Relaxed point defects in SbN9 (R-3)

Each is one defect in a periodic cell, named by the atoms that it adds and removes. Nearby atoms may have rearranged, and its site needn't be the most stable one. Unless it was free, the lattice is the bulk crystal's, which may come from another functional.

One Sb vacancy (N72Sb7, charge -3), loosely relaxed in r2SCAN+rVV10:
79
Lattice="-7.127 -4.1148 6.3744 0 8.2295 6.3744 -7.127 4.1148 -6.3744" pbc="T T T"
N -7.262 6.226 -4.551
N -8.879 2.941 -4.543
N -5.219 3.177 -4.527
N -12.602 0.97 -1.456
N -1.662 0.951 -1.448
N -9.206 1.68 -0.854
N -8.192 7.123 -0.854
N -3.995 3.546 -0.826
N -11.951 0.549 -0.608
N -1.628 1.731 -0.606
N -7.781 10.065 -0.6
N -6.47 2.484 0.636
N -8.913 4.325 0.643
N -6.075 5.546 0.659
N -2.564 -0.598 1.231
N -13.482 2.518 1.223
N -5.331 10.412 1.253
N -7.163 2.014 1.418
N -8.947 5.169 1.418
N -5.319 5.162 1.43
N -1.765 5.235 1.688
N -7.938 1.535 2.233
N -4.514 4.712 2.232
N -8.946 6.085 2.226
N -5.403 -0.116 2.309
N -11.653 4.734 2.33
N -4.327 7.729 2.339
N -8.035 -1.456 2.505
N -12.322 0.049 2.518
N -0.993 1.63 2.503
Sb -3.159 1.879 2.519
N -1.858 6.109 2.524
N -11.48 7.678 2.506
Sb -7.147 8.689 2.527
N -8.03 10.676 2.51
Sb -11.027 1.811 2.554
Sb -7.035 0.237 3.665
Sb -10.514 5.974 3.661
Sb -3.835 6.123 3.669
N -5.415 2.041 3.786
N -9.781 3.651 3.801
N -6.189 6.648 3.811
N -9.851 0.599 3.926
N -2.72 3.507 3.9
N -8.804 8.243 3.885
N -2.79 0.518 4.089
N -12.405 2.161 4.1
N -6.172 9.673 4.109
N -5.424 2.965 4.565
N -8.961 3.204 4.571
N -6.996 6.169 4.574
N -1.864 3.235 4.73
N -9 9.111 4.723
N -10.52 0.002 4.757
N -3.682 0.065 4.768
N -12.353 3.157 4.784
N -5.329 9.132 4.785
N -14.226 6.313 4.924
N -8.189 2.714 5.277
N -5.371 3.874 5.278
N -7.82 5.758 5.272
N -4.465 -0.411 5.467
N -12.376 4.072 5.484
N -4.521 8.695 5.481
N -6.102 1.597 7.238
N -9.823 4.467 7.231
N -5.466 6.267 7.21
N -8.799 0.279 7.279
N -2.96 4.581 7.26
N -9.617 7.479 7.265
N -5.457 7.158 7.936
N -5.33 1.143 7.959
N -10.6 4.037 7.961
N -3.641 4.081 8.044
N -8.841 7.135 8.047
Sb -7.134 4.117 9.127
N -6.357 2.56 10.403
N -8.856 4.233 10.415
N -6.156 5.556 10.4

One N vacancy (N71Sb8, charge +1), loosely relaxed in r2SCAN+rVV10:
79
Lattice="-7.127 -4.1148 6.3744 0 8.2295 6.3744 -7.127 4.1148 -6.3744" pbc="T T T"
N -8.041 2.71 -4.027
N -7.91 5.746 -4.018
Sb -6.938 4.445 -2.651
N -5.362 7.094 -1.661
N -10.577 4.181 -1.626
N -8.951 1.005 -1.52
N -1.946 1.799 -0.95
N -4.306 3.586 -1.009
N -11.258 3.662 -0.861
N -8.142 6.823 -0.92
N -5.384 7.962 -0.916
N -11.795 0.643 -0.805
N -7.743 9.898 -0.814
N -8.946 1.705 -0.616
N -2.498 -0.517 0.825
N -8.785 4.378 0.84
N -5.942 5.494 0.79
N -6.449 2.467 0.903
N -9.859 8.722 1.025
N -1.741 -0.986 1.539
N -12.469 -0.95 1.601
N -7.195 2.013 1.643
N -12.414 5.07 1.583
N -5.231 5.127 1.611
N -8.879 5.227 1.608
N -3.605 8.119 1.609
N -5.29 -0.96 1.702
N -10.665 8.205 1.671
N -12.465 0.034 2.319
N -8.001 -1.526 2.407
N -5.405 0.004 2.446
N -7.99 1.519 2.435
N -11.584 4.646 2.376
N -8.946 6.135 2.421
N -4.351 7.635 2.443
N -11.497 7.662 2.357
Sb -7.517 8.834 2.417
N -4.485 4.702 2.485
Sb -10.542 2.046 2.618
Sb -3.646 2.117 2.698
Sb -7.148 -0.04 3.733
Sb -10.688 6.085 3.673
Sb -3.408 6.16 3.703
N -2.711 0.598 3.933
N -12.429 2.063 3.898
N -8.986 8.456 3.905
N -6.311 9.791 3.912
N -9.838 0.526 3.967
N -5.325 2.125 4.034
N -9.793 3.557 3.965
N -2.647 3.579 3.976
N -6.753 6.371 4.542
N -5.541 9.185 4.636
N -10.67 -0.01 4.684
N -1.81 3.131 4.74
N -1.827 9.151 4.697
N -5.413 -3.081 4.791
N -8.928 3.195 4.756
N -14.155 6.228 4.777
N -5.274 2.986 4.902
N -4.798 8.677 5.348
N -7.334 5.928 5.379
N -8.12 2.882 5.504
N -5.247 3.786 5.721
N -6.563 -1.597 6.993
N -8.968 0.31 7.054
N -6.072 1.316 7.205
N -10.038 4.478 7.196
N -9.564 7.43 7.154
N -12.442 6.362 7.286
N -5.163 6.368 7.379
N -7.196 -2.034 7.84
N -8.928 1.106 7.878
N -8.804 7.096 7.945
N -8.859 1.962 8.75
Sb -7.088 4.129 9.032
N -6.264 2.571 10.321
N -8.841 4.093 10.301
N -6.208 5.59 10.346

One N vacancy (N71Sb8, charge -1), loosely relaxed in r2SCAN+rVV10:
79
Lattice="-7.127 -4.1148 6.3744 0 8.2295 6.3744 -7.127 4.1148 -6.3744" pbc="T T T"
N -8.125 2.818 -4.094
N -5.411 4.163 -3.982
N -7.985 5.756 -3.872
Sb -7.144 4.034 -2.688
N -5.298 7.169 -1.522
N -9.026 1.858 -1.122
N -1.853 1.879 -0.962
N -4.254 3.644 -0.928
N -11.75 0.706 -0.844
N -11.434 3.764 -0.84
N -7.782 9.911 -0.791
N -8.203 6.862 -0.725
N -5.345 7.99 -0.72
N -6.49 2.401 0.739
N -2.615 -0.427 0.793
N -8.879 4.275 0.815
N -5.966 5.383 0.881
N -1.821 -0.813 1.532
N -7.195 1.971 1.534
N -8.931 5.161 1.544
N -5.382 -0.972 1.601
N -12.426 -0.875 1.595
N -0.108 2.078 1.647
N -12.434 5.084 1.707
N -5.206 5.074 1.683
N -3.551 8.157 1.693
N -8.954 6.117 2.299
N -8.041 -1.482 2.392
N -5.406 -0.045 2.396
N -7.964 1.531 2.377
N -1.731 6.109 2.433
N -11.519 7.698 2.433
Sb -7.213 8.202 2.412
N -11.555 4.686 2.452
N -4.4 4.696 2.522
N -4.329 7.633 2.474
Sb -3.503 2.148 2.712
Sb -10.729 2.151 2.697
Sb -7.141 0.017 3.674
Sb -10.563 6.225 3.703
N -6.363 9.781 3.733
Sb -3.433 6.195 3.799
N -8.89 8.189 3.842
N -5.321 2.137 3.928
N -9.874 0.585 3.954
N -2.757 0.595 4.017
N -12.414 2.169 4.011
N -9.733 3.584 3.97
N -13.368 6.703 4.026
N -2.641 3.572 4.075
N -6.355 6.246 4.378
N -5.585 9.271 4.535
N -8.971 9.168 4.561
N -10.657 0.05 4.724
N -5.401 -3.046 4.769
N -3.565 0.116 4.794
N -8.927 3.149 4.778
N -14.166 6.239 4.827
N -5.282 2.904 4.881
N -1.837 3.133 4.884
N -7.19 5.735 4.94
N -4.841 8.818 5.286
N -8.165 2.767 5.547
N -5.257 3.626 5.771
N -9.357 7.539 6.961
N -6.509 -1.632 7.225
N -5.34 6.388 7.227
N -12.308 6.495 7.22
N -8.914 0.207 7.252
N -9.966 4.554 7.321
N -2.939 4.674 7.282
N -6.14 1.344 7.384
N -8.713 7.169 7.836
N -8.886 1.078 8.003
N -3.639 4.143 8.02
Sb -7.073 4.038 9.035
N -8.83 4.121 10.343
N -6.223 5.584 10.333
N -8.909 5.087 11.087

One interstitial Sb atom (N72Sb9, charge +1), loosely relaxed in r2SCAN+rVV10:
81
Lattice="-7.127 -4.1148 6.3744 0 8.2295 6.3744 -7.127 4.1148 -6.3744" pbc="T T T"
N -8.808 3.031 -4.6
N -8.176 2.526 -3.683
Sb -6.631 6.093 -2.904
N -9.78 4.595 -2.307
Sb -7.702 3.555 -1.88
N -10.599 4.086 -1.531
N -5.503 0.977 -1.448
N -4.439 3.62 -1.386
N -2.263 1.798 -1.326
N -11.363 3.617 -0.824
N -7.567 9.764 -0.779
N -4.707 0.593 -0.72
N -9.144 1.492 -0.667
N -8.463 6.852 -0.676
N -2.121 4.367 0.647
N -5.943 5.499 0.682
N -0.576 2.058 0.921
N -6.328 2.441 0.91
N -8.767 4.283 0.898
N -5.595 11.13 1.317
N -5.284 5.069 1.519
N -2.022 5.131 1.494
N -7.065 1.927 1.627
N -8.831 5.213 1.577
N -12.611 -0.156 1.747
N -12.368 4.903 1.685
N -3.638 8.221 1.804
N -1.14 1.746 1.957
N -12.409 0.977 2.168
N -8.906 6.179 2.299
N -5.293 -0.183 2.443
N -7.839 1.382 2.389
N -11.418 4.642 2.405
N -4.596 4.601 2.413
N -1.917 5.958 2.391
N -4.472 7.652 2.497
Sb -3.68 2.004 2.654
Sb -10.088 2.187 2.69
Sb -7.108 8.178 2.71
Sb -10.664 6.259 3.636
Sb -7.094 -0.322 3.674
Sb -3.625 6.052 3.721
N -9.684 0.443 3.906
N -9.1 3.639 3.919
N -2.776 3.494 3.978
N -6.339 6.622 3.974
N -1.728 7.995 3.963
N -8.931 8.128 3.969
N -5.313 1.943 4.053
N -6.348 9.632 4.148
N -11.613 2.355 4.41
N -10.658 -0.038 4.458
N -1.983 9.054 4.516
N -5.368 2.87 4.847
N -14.069 6.113 4.755
N -7.095 6.203 4.841
N -2.056 3.099 4.874
N -8.638 3.173 4.95
N -9.035 8.936 4.871
N -11.761 3.372 5.057
N -11.867 8.794 5.368
N -5.442 3.735 5.597
N -12.006 4.326 5.655
N -7.78 5.802 5.667
N -8.183 2.764 5.921
N -7.079 -1.767 6.376
N -5.205 6.386 7.127
N -2.919 4.655 7.184
N -9.798 7.49 7.328
N -2.274 7.555 7.257
N -6.145 1.001 7.382
N -9.974 4.624 7.531
N -3.628 4.105 7.897
N -5.246 7.186 7.945
N -8.929 7.101 7.966
N -4.414 3.539 8.644
N -8.016 6.629 8.625
Sb -7.217 3.879 8.933
N -6.29 5.486 10.144
N -6.247 2.473 10.237
N -5.489 5.079 10.972

One interstitial Sb atom (N72Sb9, charge -3), loosely relaxed in r2SCAN+rVV10:
81
Lattice="-7.127 -4.1148 6.3744 0 8.2295 6.3744 -7.127 4.1148 -6.3744" pbc="T T T"
N -7.116 6.578 -4.342
N -7.994 5.586 -3.938
N -5.25 4.084 -3.658
Sb -7.061 4.176 -2.616
N -9.783 4.496 -2.396
N -5.393 6.124 -2.175
N -10.634 4.178 -1.591
N -5.479 7.16 -1.551
N -3.497 4.119 -1.379
N -11.838 0.79 -0.987
N -1.905 1.897 -1.049
N -9.072 1.853 -0.903
N -5.582 8.116 -0.922
N -11.405 3.85 -0.806
N -8.307 6.845 -0.689
N -4.206 3.617 -0.628
Sb -13.689 0.363 0.064
N -6.535 2.37 0.757
N -8.906 4.268 0.853
N -6.164 5.493 0.854
N -9.598 -0.383 0.965
N -9.939 8.615 0.991
N -13.383 2.188 1.169
N -1.882 5.158 1.535
N -8.825 -0.902 1.643
N -7.142 1.923 1.63
N -8.967 5.103 1.636
N -5.359 5.14 1.595
N -10.748 8.102 1.633
N -3.738 8.312 1.558
N -8.831 11.113 1.714
N -12.063 -1.198 1.988
N -5.275 -0.138 2.21
N -1.947 6.149 2.236
N -11.586 7.555 2.316
N -4.476 7.744 2.348
N -8.009 -1.444 2.356
N -11.759 4.605 2.39
N -4.513 4.734 2.366
N -7.942 10.722 2.444
Sb -3.013 1.916 2.548
N -9.015 6.006 2.46
N -7.794 1.474 2.551
Sb -11.01 1.623 2.716
Sb -7.204 8.299 2.683
Sb -3.595 6.214 3.612
Sb -6.817 -0.196 3.705
Sb -10.757 5.9 3.719
N -5.089 2.006 3.804
N -6.189 -2.494 3.875
N -2.515 3.549 3.909
N -6.35 6.665 3.917
N -9.976 3.669 4.029
N -8.907 8.247 3.985
N -6.278 9.616 4.096
N -9.869 0.535 4.199
N -4.88 -2.77 4.297
N -5.205 2.915 4.588
N -8.978 9.202 4.746
N -1.828 3.134 4.826
N -9.129 3.305 4.822
N -7.094 6.243 4.783
N -5.389 9.165 4.79
N -0.91 5.721 5.224
N -5.299 3.809 5.322
N -8.335 2.892 5.549
N -4.547 8.774 5.466
N -7.806 5.853 5.597
N -5.251 6.257 7.095
N -8.902 0.117 7.238
N -6.191 1.325 7.194
N -10.2 4.749 7.18
N -12.471 6.935 7.205
N -2.511 7.435 7.394
N -5.277 7.145 7.826
N -5.435 0.951 7.97
Sb -6.958 4.341 8.961
N -8.93 4.256 10.121
N -6.38 2.607 10.244
N -7.245 2.088 10.913
N -9.02 5.16 10.923

One interstitial Sb atom (N72Sb9, charge -2, atomic moments summing to 0.7 μB), loosely relaxed in r2SCAN+rVV10:
81
Lattice="-7.127 -4.1148 6.3744 0 8.2295 6.3744 -7.127 4.1148 -6.3744" pbc="T T T"
N -8.896 2.929 -4.516
N -4.945 2.762 -4.235
N -7.845 5.573 -4.009
N -7.998 2.52 -3.812
N -5.179 3.968 -3.589
Sb -6.954 4.22 -2.527
N -9.705 4.67 -2.365
N -5.359 6.036 -2.188
N -5.496 7.108 -1.637
N -3.375 4.109 -1.334
N -5.616 8.112 -1.089
N -9.159 1.774 -0.829
N -4.072 3.59 -0.583
N -8.346 6.969 -0.618
Sb -13.69 0.131 0.21
N -6.59 2.462 0.637
N -8.949 4.351 0.711
N -6.148 5.482 0.752
N -1.731 4.145 1.025
N -5.466 10.789 1.042
N -13.21 2.025 1.103
N -9.979 8.698 1.056
N -2.585 -0.724 1.186
N -9.756 -0.295 1.26
N -7.191 2.091 1.54
N -8.983 5.141 1.541
N -5.384 5.135 1.537
N -3.782 8.308 1.495
N -5.367 -0.923 1.56
N -1.893 5.141 1.586
N -8.869 -0.822 1.815
N -14.049 2.411 1.936
N -2.037 6.188 2.172
N -5.308 0.046 2.288
N -11.702 4.533 2.293
N -4.533 7.775 2.3
N -7.952 -1.312 2.391
Sb -2.763 1.992 2.443
N -4.582 4.732 2.359
N -9.006 5.996 2.415
N -7.856 1.71 2.493
Sb -10.893 1.46 2.646
Sb -7.24 8.349 2.711
Sb -3.725 6.261 3.568
Sb -10.746 5.822 3.667
Sb -6.774 0.398 3.784
N -5.325 2.075 3.915
N -2.5 3.573 3.897
N -6.334 6.687 3.906
N -9.945 3.676 4.027
N -8.936 8.219 4.004
N -9.766 0.543 4.241
N -6.316 9.618 4.166
N -12.14 9.215 4.393
N -3.493 0.072 4.637
N -5.349 2.988 4.707
N -9.058 3.322 4.769
N -7.07 6.258 4.779
N -9.033 9.146 4.796
N -5.379 9.177 4.799
N -1.839 3.198 4.854
N -0.982 5.809 5.245
N -4.314 -0.419 5.277
N -8.863 -2.274 5.394
N -8.224 2.889 5.444
N -5.28 3.899 5.414
N -11.85 8.65 5.428
N -4.492 8.798 5.424
N -7.788 5.872 5.589
N -6.123 1.226 7.075
N -10.243 4.722 7.103
N -5.345 6.412 7.213
N -5.367 0.867 7.861
N -3.67 4.004 8.003
N -4.51 3.38 8.614
Sb -6.977 4.214 8.86
N -8.878 4.333 10.047
N -6.496 2.471 10.075
N -6.042 5.535 10.172
N -7.344 2.064 10.841
N -8.887 5.178 10.918

One interstitial N atom (N73Sb8, charge +1), loosely relaxed in r2SCAN+rVV10:
81
Lattice="-7.127 -4.1148 6.3744 0 8.2295 6.3744 -7.127 4.1148 -6.3744" pbc="T T T"
N -5.348 3.076 -4.726
N -7.11 6.086 -4.73
N -8.125 2.636 -3.957
N -7.983 5.64 -4.01
N -5.405 4.017 -3.935
Sb -7.479 4.132 -2.582
N -6.311 1.535 -2.341
N -10.57 4.113 -1.721
N -5.416 1.172 -1.594
N -1.704 1.002 -1.482
N -8.944 1.069 -1.527
N -7.868 7.105 -1.254
N -11.317 3.609 -1.019
N -4.566 0.856 -0.888
N -11.822 0.628 -0.845
N -8.955 1.932 -0.767
N -7.611 9.93 -0.751
N -1.702 1.855 -0.716
N -3.91 3.896 -0.524
N -9.028 5.014 0.432
N -6.408 2.585 0.846
N -13.441 2.415 0.946
N -6.025 5.585 0.878
N -5.351 10.407 0.945
N -1.532 4.228 1.283
N -9.034 5.705 1.347
N -7.086 1.894 1.468
N -12.296 5.106 1.514
N -8.902 11.267 1.556
N -5.312 5.142 1.656
N -3.675 8.219 1.839
N -1.729 5.15 1.937
N -7.851 1.219 2.125
N -9.017 6.416 2.341
N -5.255 -0.157 2.357
Sb -10.977 1.397 2.423
N -11.493 4.779 2.376
N -4.546 4.671 2.489
Sb -3.612 2.186 2.627
N -1.912 6.15 2.613
N -4.494 7.662 2.553
Sb -7.187 8.237 2.765
N -8.67 3.557 3.21
N -7.664 4.029 3.195
Sb -6.997 -0.114 3.587
Sb -10.834 6.405 3.627
N -9.876 0.246 3.835
Sb -3.705 6.131 3.845
N -2.662 0.558 3.889
N -5.329 2.008 3.908
N -12.303 2.004 3.951
N -8.946 8.391 4.037
N -2.794 3.536 4.074
N -6.4 6.731 4.085
N -12.152 3.021 4.604
N -1.736 3.233 4.604
N -5.463 2.915 4.722
N -5.442 -3.072 4.76
N -14.079 6.247 4.792
N -10.495 0.003 4.868
N -7.203 6.234 4.861
N -12.088 3.956 5.267
N -5.617 3.758 5.481
N -7.933 5.737 5.592
N -9.43 2.499 5.655
N -8.422 2.683 6.085
N -3.011 4.528 6.999
N -5.318 6.458 6.998
N -5.931 1.269 7.075
N -2.493 7.5 7.111
N -9.705 7.507 7.315
N -10.051 4.649 7.54
N -3.724 4.135 7.806
N -5.299 7.237 7.838
N -8.874 7.073 7.981
N -4.5 3.726 8.658
N -7.999 6.627 8.694
Sb -7.256 4.133 9.055
N -6.259 2.6 10.269
N -6.224 5.6 10.314
N -8.864 4.19 10.47

One interstitial N atom (N73Sb8, charge -3), loosely relaxed in r2SCAN+rVV10:
81
Lattice="-7.127 -4.1148 6.3744 0 8.2295 6.3744 -7.127 4.1148 -6.3744" pbc="T T T"
N -5.468 3.096 -4.664
N -8.07 2.558 -3.896
N -5.49 4.022 -3.881
Sb -7.13 4.292 -2.538
N -5.908 6.184 -2.361
N -8.786 1.05 -1.58
N -5.729 7.09 -1.596
N -8.726 1.97 -0.898
N -4.153 3.633 -0.884
N -5.474 8.005 -0.927
N -1.767 1.564 -0.753
N -8.443 6.915 -0.762
N -10.707 2.118 0.599
N -6.085 5.524 0.728
N -8.771 4.485 0.864
N -5.398 10.465 0.948
N -6.353 2.441 0.955
N -5.301 5.151 1.478
N -0.177 1.96 1.558
N -8.88 5.344 1.615
N -5.256 -0.952 1.678
N -7.062 1.942 1.714
N -12.394 5.235 1.714
N -8.891 11.202 1.687
N -0.955 1.427 2.341
N -4.477 4.723 2.266
N -4.369 7.704 2.274
Sb -10.689 2.022 2.434
N -8.976 6.273 2.408
N -5.29 -0.036 2.47
N -7.852 1.453 2.494
N -11.592 4.787 2.506
N -11.583 7.749 2.498
Sb -3.571 1.929 2.583
Sb -7.255 8.322 2.622
Sb -3.557 6.182 3.565
N -2.632 3.571 3.801
N -6.288 6.691 3.819
Sb -7.251 -0.083 3.851
N -5.255 2.19 3.927
Sb -10.559 6.047 3.878
N -6.168 9.655 3.942
N -2.739 0.563 4.012
N -9.562 4.045 4.044
N -8.844 8.303 4.048
N -9.475 0.018 4.061
N -5.245 3.128 4.696
N -1.958 3.176 4.736
N -0.082 6.237 4.728
N -6.976 6.289 4.741
N -1.762 9.055 4.741
N -5.363 9.173 4.71
N -10.354 -0.266 4.825
N -3.612 0.114 4.758
N -8.836 3.463 4.802
N -12.514 9.15 4.79
N -4.44 -0.299 5.433
N -5.271 4.009 5.437
N -4.588 8.749 5.449
N -8.147 2.804 5.464
N -0.837 5.787 5.471
N -11.744 8.654 5.479
N -7.632 5.906 5.604
N -8.82 0.184 7.138
N -10.011 4.581 7.099
N -6.596 -1.644 7.189
N -6.037 1.49 7.316
N -5.263 6.387 7.318
N -9.552 7.429 7.26
N -2.539 7.523 7.327
N -2.904 4.571 7.354
N -8.904 1.061 7.873
N -10.719 4.088 7.854
N -8.735 7.075 7.982
N -3.68 4.128 8.084
N -8.96 2 8.646
N -7.863 6.681 8.746
Sb -6.982 4.166 8.99
N -8.887 4.164 10.176
N -6.387 2.567 10.33
N -6.209 5.561 10.413

One interstitial N atom (N73Sb8, charge +2, atomic moments summing to 0.7 μB), loosely relaxed in r2SCAN+rVV10:
81
Lattice="-7.127 -4.1148 6.3744 0 8.2295 6.3744 -7.127 4.1148 -6.3744" pbc="T T T"
N -5.326 3.993 -4.045
N -7.861 5.606 -4.014
Sb -6.958 3.934 -2.684
N -5.408 7.087 -1.743
N -1.773 1.021 -1.565
N -5.545 7.995 -1.054
N -9.186 1.975 -0.973
N -4.262 3.596 -0.951
N -11.811 0.828 -0.683
N -8.358 6.862 -0.685
N -6.731 2.08 0.453
N -5.574 5.515 0.782
N -8.59 4.393 0.965
N -2.119 4.306 1.092
N -7.349 1.778 1.367
N -3.652 8.202 1.454
N -8.784 11.293 1.539
N -5.344 -0.881 1.607
N -5.475 4.856 1.707
N -12.499 5.118 1.716
N -8.78 5.254 1.695
N -2.039 5.232 1.78
N -8.002 10.819 2.338
N -5.407 0.008 2.439
N -8.016 1.489 2.355
Sb -2.903 1.945 2.361
N -11.557 4.686 2.361
N -4.358 7.838 2.393
N -8.961 6.19 2.467
N -1.889 6.211 2.469
N -11.594 7.691 2.533
Sb -10.634 2.006 2.62
Sb -7.322 8.198 2.672
N -5.3 2.98 2.833
N -5.371 4.351 2.854
Sb -7.194 -0.047 3.66
N -2.624 0.452 3.849
Sb -10.673 6.012 3.797
N -9.842 0.497 3.947
N -12.404 2.004 3.897
N -2.602 3.418 3.873
N -9.784 3.539 3.931
Sb -3.344 6.853 3.95
N -6.257 9.773 3.922
N -6.328 6.835 3.972
N -8.943 8.291 4.027
N -5.43 2.461 4.07
N -13.393 6.711 4.071
N -5.364 9.335 4.609
N -10.644 -0.018 4.708
N -3.482 0.225 4.687
N -8.97 3.098 4.737
N -9.045 9.29 4.727
N -1.892 3.051 4.802
N -7.04 6.243 4.768
N -5.4 -2.959 4.862
N -5.413 3.24 5.061
N -4.52 8.88 5.25
N -8.839 -2.213 5.536
N -4.251 -0.033 5.499
N -8.216 2.679 5.489
N -7.677 5.656 5.522
N -0.789 5.747 5.466
N -5.45 3.757 6.075
N -10.167 4.438 6.929
N -12.432 6.406 7.053
N -9.564 7.477 7.119
N -6.384 -1.526 7.238
N -5.261 6.506 7.201
N -2.407 7.613 7.157
N -2.935 4.634 7.439
N -6.264 1.376 7.472
N -7.111 -2.044 7.948
N -8.813 7.108 7.903
N -12.453 7.218 7.858
N -3.687 4.136 8.144
N -8.017 6.69 8.735
Sb -6.783 4.098 9.015
N -8.884 4.224 10.365
N -6.177 5.641 10.359
N -7.132 2.111 11.154

One interstitial N atom (N73Sb8, charge -2, atomic moments summing to 0.8 μB), loosely relaxed in r2SCAN+rVV10:
81
Lattice="-7.127 -4.1148 6.3744 0 8.2295 6.3744 -7.127 4.1148 -6.3744" pbc="T T T"
N -8.877 3.037 -4.665
N -5.425 3.088 -4.717
N -8.009 5.603 -3.964
N -8.042 2.614 -3.89
N -5.423 4.006 -3.919
Sb -7.077 4.221 -2.599
N -5.576 6.13 -2.361
N -8.797 1.038 -1.597
N -5.566 7.091 -1.627
N -5.486 8.037 -0.963
N -8.746 1.968 -0.929
N -4.178 3.586 -0.929
N -1.811 1.659 -0.789
N -8.309 6.902 -0.799
N -10.714 2.175 0.68
N -6.018 5.504 0.733
N -6.351 2.446 0.914
N -8.746 4.457 0.851
N -5.384 10.464 0.889
N -9.985 8.678 1
N -5.258 5.12 1.501
N -3.621 8.171 1.497
N -0.133 2.006 1.589
N -8.864 5.288 1.631
N -5.312 -0.971 1.702
N -7.076 1.977 1.674
N -12.428 5.209 1.659
N -10.751 8.211 1.723
N -4.456 4.692 2.314
N -1.832 6.128 2.307
N -4.391 7.681 2.306
N -7.965 -1.516 2.417
N -5.354 -0.04 2.479
N -7.875 1.513 2.463
Sb -10.688 2.046 2.513
N -11.644 4.75 2.466
N -8.96 6.191 2.457
N -11.54 7.707 2.496
Sb -3.544 1.981 2.64
Sb -7.223 8.257 2.644
Sb -3.557 6.172 3.605
Sb -7.237 -0.018 3.799
Sb -10.647 6.06 3.804
N -2.614 3.57 3.86
N -6.293 6.668 3.861
N -6.171 9.649 3.942
N -2.735 0.571 4.022
N -5.256 2.182 3.951
N -9.755 3.807 4.022
N -8.833 8.281 4.047
N -9.576 0.305 4.065
N -3.604 0.093 4.744
N -5.242 3.11 4.735
N -1.88 3.163 4.745
N -7.009 6.234 4.749
N -1.788 9.111 4.741
N -5.376 9.171 4.729
N -10.426 -0.151 4.792
N -8.918 3.332 4.757
N -4.439 -0.339 5.4
N -8.131 2.807 5.423
N -11.744 8.685 5.44
N -5.257 3.984 5.482
N -0.823 5.812 5.488
N -4.614 8.742 5.476
N -7.683 5.818 5.58
N -8.857 0.231 7.129
N -10.041 4.535 7.105
N -6.586 -1.606 7.185
N -9.589 7.454 7.229
N -6.053 1.482 7.255
N -5.289 6.365 7.349
N -2.541 7.568 7.357
N -8.92 1.092 7.884
N -8.803 7.108 7.988
Sb -7.049 4.173 9
N -8.901 4.173 10.215
N -6.382 2.582 10.327
N -6.241 5.569 10.4
N -7.196 2.138 11.114
N -5.401 5.059 11.138

Sb in place of one N atom (N71Sb9, charge +2), loosely relaxed in r2SCAN+rVV10:
80
Lattice="-7.127 -4.1148 6.3744 0 8.2295 6.3744 -7.127 4.1148 -6.3744" pbc="T T T"
N -7.194 6.053 -4.71
N -5.701 3.835 -4.029
N -8.031 5.571 -3.96
N -8.383 2.525 -3.864
Sb -7.371 3.923 -2.604
N -5.481 1.106 -1.7
N -10.628 4.146 -1.651
N -5.447 7.026 -1.541
N -8.926 7.203 -1.455
N -4.604 0.823 -1.018
N -11.4 3.627 -0.977
N -1.769 1.836 -0.928
N -9.073 1.65 -0.771
N -3.944 4.052 -0.673
N -5.546 7.759 -0.668
N -8.287 6.792 -0.599
N -6.523 2.486 0.509
N -5.91 10.435 0.637
N -9.007 4.32 0.902
N -13.512 2.375 0.981
N -6.151 5.334 1.119
N -8.132 -0.792 1.342
N -7.093 2.173 1.451
N -3.728 8.215 1.501
N -5.883 11.237 1.458
N -12.345 5.046 1.586
N -5.297 -0.822 1.723
N -8.987 5.168 1.675
N -5.258 5.025 1.77
Sb -10.318 -0.981 2.078
N -4.428 7.689 2.345
N -5.256 0.195 2.398
N -7.747 1.862 2.442
N -11.524 7.661 2.416
N -11.619 4.644 2.489
N -4.312 4.684 2.466
N -8.958 6.073 2.493
Sb -3.228 2.173 2.621
Sb -10.905 2.473 2.572
Sb -7.221 8.058 2.714
N -9.968 0.488 3.663
Sb -3.438 6.289 3.661
Sb -10.652 6.31 3.825
Sb -6.703 0.695 3.853
N -12.504 2.102 3.909
N -6.415 9.658 3.949
N -2.674 0.57 4.01
N -5.183 2.201 4.008
N -2.487 3.568 4.025
N -6.276 6.668 4.039
N -9.864 3.556 4.073
N -8.962 8.082 4.062
N -10.537 0.173 4.721
N -8.99 3.013 4.708
N -5.263 3.101 4.845
N -7.039 6.108 4.813
N -12.519 9.152 4.78
N -9.021 9.009 4.864
N -8.147 2.536 5.334
N -0.826 5.637 5.283
N -7.739 5.567 5.543
N -5.269 3.963 5.59
N -11.788 8.708 5.554
N -5.897 1.362 7.146
N -10.226 4.648 7.081
N -2.483 7.575 7.082
N -2.909 4.573 7.258
N -8.665 0.136 7.375
N -5.283 6.476 7.428
N -8.797 1.089 8.002
N -3.615 4.074 8.007
N -1.885 7.137 7.957
N -8.11 6.611 8.55
N -8.914 2.11 8.658
Sb -7.031 4.055 9.009
N -8.825 4.184 10.242
N -6.294 2.497 10.276
N -6.149 5.515 10.334
N -7.155 1.992 10.983
N -8.849 5.094 11.062
